Relaxed structures: F-43m CdSe(110) on Pnma SrH2(011)

2 cells of CdSe(110) on 1 of SrH2(011), with [001] along [100]; the film is strained by +3.4% and −4.7% in the plane and −0.1% along its normal. The learned potential PET-MAD placed the film on the substrate, for up to three pairs of terminations. DFT then relaxed up to 6 Å on each side of the interface, with the rest of the substrate held and the rest of the film rigid, and the same atoms of each slab alone.

The slab of Pnma SrH2(011) alone (48 H and 24 Sr atoms), relaxed in r2SCAN+rVV10:
72
Lattice="6.319 0 0 0 8.2324 0 0 0 33.6" pbc="T T F"
H 5.836 2.385 7.173
H 3.638 6.491 7.179
H 2.193 0.653 7.686
H 0.97 4.77 7.683
Sr 4.6 0.452 7.901
Sr 4.883 4.569 7.901
Sr 1.482 2.668 8.757
Sr 1.68 6.785 8.758
H 3.88 2.554 8.882
H 5.601 6.673 8.879
H 0.037 0.945 9.844
H 3.123 5.06 9.838
H 3.378 0.003 10.27
H 6.098 4.12 10.263
H 2.19 2.518 11.101
H 0.97 6.633 11.101
Sr 4.618 2.261 11.226
Sr 4.86 6.378 11.227
Sr 1.513 0.488 12.182
Sr 1.646 4.605 12.182
H 5.398 0.221 12.322
H 4.08 4.337 12.322
H 0.169 2.73 13.167
H 2.991 6.846 13.167
H 3.328 1.803 13.655
H 6.15 5.919 13.655
H 0.921 0.196 14.5
H 2.239 4.312 14.5
Sr 4.673 4.045 14.64
Sr 4.806 8.161 14.64
Sr 1.513 2.272 15.573
Sr 1.646 6.388 15.573
H 5.398 2.004 15.713
H 4.08 6.12 15.713
H 2.991 0.397 16.558
H 0.169 4.513 16.558
H 3.328 3.586 17.046
H 6.15 7.702 17.046
H 0.921 1.979 17.891
H 2.239 6.095 17.891
Sr 4.806 1.712 18.032
Sr 4.673 5.828 18.032
Sr 1.513 4.055 18.964
Sr 1.646 8.171 18.964
H 5.398 3.787 19.104
H 4.08 7.904 19.104
H 2.991 2.18 19.95
H 0.169 6.296 19.95
H 6.15 1.253 20.437
H 3.328 5.369 20.437
H 0.933 3.769 21.27
H 2.227 7.885 21.27
Sr 4.825 3.542 21.421
Sr 4.653 7.658 21.421
Sr 1.701 1.734 22.359
Sr 1.458 5.85 22.359
H 4.134 1.515 22.508
H 5.345 5.632 22.509
H 2.946 4.013 23.361
H 0.213 8.128 23.361
H 6.281 3.087 23.742
H 3.197 7.203 23.743
H 2.439 1.454 24.725
H 0.72 5.571 24.724
Sr 4.84 1.356 24.833
Sr 4.638 5.473 24.834
Sr 1.716 3.567 25.675
Sr 1.443 7.683 25.676
H 4.134 3.372 25.939
H 5.345 7.489 25.94
H 0.471 1.627 26.406
H 2.687 5.743 26.407

The strained slab of F-43m CdSe(110) alone (22 Cd and 22 Se atoms), relaxed in r2SCAN+rVV10:
44
Lattice="6.319 0 0 0 8.2324 0 0 0 35.84" pbc="T T F"
Se 0.105 1.24 6.947
Se 0.106 5.356 6.946
Cd 5.11 3.297 7.732
Cd 5.109 7.414 7.733
Cd 1.486 1.238 9.154
Cd 1.484 5.356 9.158
Se 3.122 3.297 9.369
Se 3.125 7.414 9.369
Se 0.006 1.229 11.405
Se 0.004 5.345 11.407
Cd 4.684 3.285 11.51
Cd 4.685 7.404 11.51
Cd 1.473 1.215 13.604
Se 3.112 3.274 13.604
Cd 1.473 5.332 13.604
Se 3.112 7.39 13.604
Se 6.272 1.216 15.761
Cd 4.633 3.273 15.762
Se 6.272 5.332 15.761
Cd 4.633 7.39 15.762
Cd 1.473 1.215 17.919
Se 3.112 3.274 17.919
Cd 1.473 5.332 17.919
Se 3.112 7.39 17.919
Se 6.272 1.216 20.077
Cd 4.633 3.273 20.077
Se 6.272 5.332 20.077
Cd 4.633 7.39 20.077
Cd 1.473 1.215 22.235
Se 3.112 3.274 22.234
Cd 1.473 5.332 22.235
Se 3.112 7.39 22.234
Cd 4.683 3.285 24.328
Cd 4.683 7.401 24.328
Se 0.004 1.228 24.431
Se 0.004 5.344 24.431
Se 3.123 3.297 26.472
Se 3.123 7.413 26.472
Cd 1.483 1.238 26.682
Cd 1.483 5.354 26.682
Cd 5.108 3.296 28.108
Cd 5.108 7.413 28.108
Se 0.104 1.238 28.894
Se 0.104 5.354 28.894
